Relaxed structures: Fm-3m Pb(100) on F-43m BeSe(110)

3 cells of Pb(100) on 2 of BeSe(110), with [011] along [1-10]; the film is strained by +3.9% and −2.1% in the plane and −1.5% along its normal. The learned potential PET-MAD placed the film on the substrate, for up to three pairs of terminations. DFT then relaxed up to 6 Å on each side of the interface, with the rest of the substrate held and the rest of the film rigid, and the same atoms of each slab alone.

The interface (Be20Pb15Se20), relaxed in r2SCAN+rVV10:
55
Lattice="3.6455 0 0 0 10.311 0 0 0 43.2" pbc="T T F"
Se 0.002 1.208 6.953
Se 0.002 6.363 6.953
Be 1.825 2.209 7.501
Be 1.825 7.365 7.501
Be 0.003 0.011 8.831
Be 0.003 5.167 8.831
Se 1.824 3.871 8.893
Se 1.824 9.027 8.893
Se 0.001 1.28 10.7
Be 1.824 2.573 10.722
Se 0.001 6.436 10.7
Be 1.824 7.729 10.722
Be 0 0 12.522
Se 1.823 3.867 12.522
Be 0 5.155 12.522
Se 1.823 9.022 12.522
Se 0 1.289 14.344
Be 1.823 2.578 14.344
Se 0 6.444 14.344
Be 1.823 7.733 14.344
Be 0 0 16.167
Se 1.823 3.867 16.167
Be 0 5.155 16.167
Se 1.823 9.022 16.167
Se 0 1.289 17.99
Be 1.823 2.578 17.99
Se 0 6.444 17.99
Be 1.823 7.733 17.99
Se 1.821 3.863 19.812
Be 3.644 5.156 19.802
Se 1.822 9.009 19.816
Be 3.644 10.303 19.795
Se 3.643 1.301 21.616
Se 3.643 6.449 21.643
Be 1.821 2.589 21.664
Be 1.82 7.741 21.68
Be 3.643 4.831 23.088
Be 3.642 10.025 23.079
Se 1.82 3.774 23.542
Se 1.819 8.972 23.536
Pb 3.619 1.409 26.556
Pb 3.625 4.961 26.636
Pb 3.618 8.304 26.656
Pb 1.799 3.153 28.8
Pb 1.799 6.605 28.936
Pb 1.795 10.065 28.868
Pb 3.621 1.454 31.444
Pb 3.621 4.891 31.444
Pb 3.621 8.328 31.444
Pb 1.796 3.168 33.965
Pb 1.796 6.605 33.965
Pb 1.796 10.042 33.965
Pb 3.623 1.451 36.291
Pb 3.623 4.888 36.291
Pb 3.623 8.325 36.291

The strained slab of Fm-3m Pb(100) alone (Pb15), relaxed in r2SCAN+rVV10:
15
Lattice="3.6455 0 0 0 10.311 0 0 0 23.04" pbc="T T F"
Pb 3.613 1.465 6.672
Pb 3.613 4.902 6.672
Pb 3.613 8.339 6.672
Pb 1.79 3.183 8.919
Pb 1.79 6.62 8.919
Pb 1.79 10.057 8.919
Pb 3.614 1.468 11.515
Pb 3.614 4.905 11.515
Pb 3.614 8.342 11.515
Pb 1.788 3.182 14.035
Pb 1.788 6.619 14.035
Pb 1.788 10.056 14.035
Pb 3.615 1.465 16.361
Pb 3.615 4.902 16.361
Pb 3.615 8.339 16.361
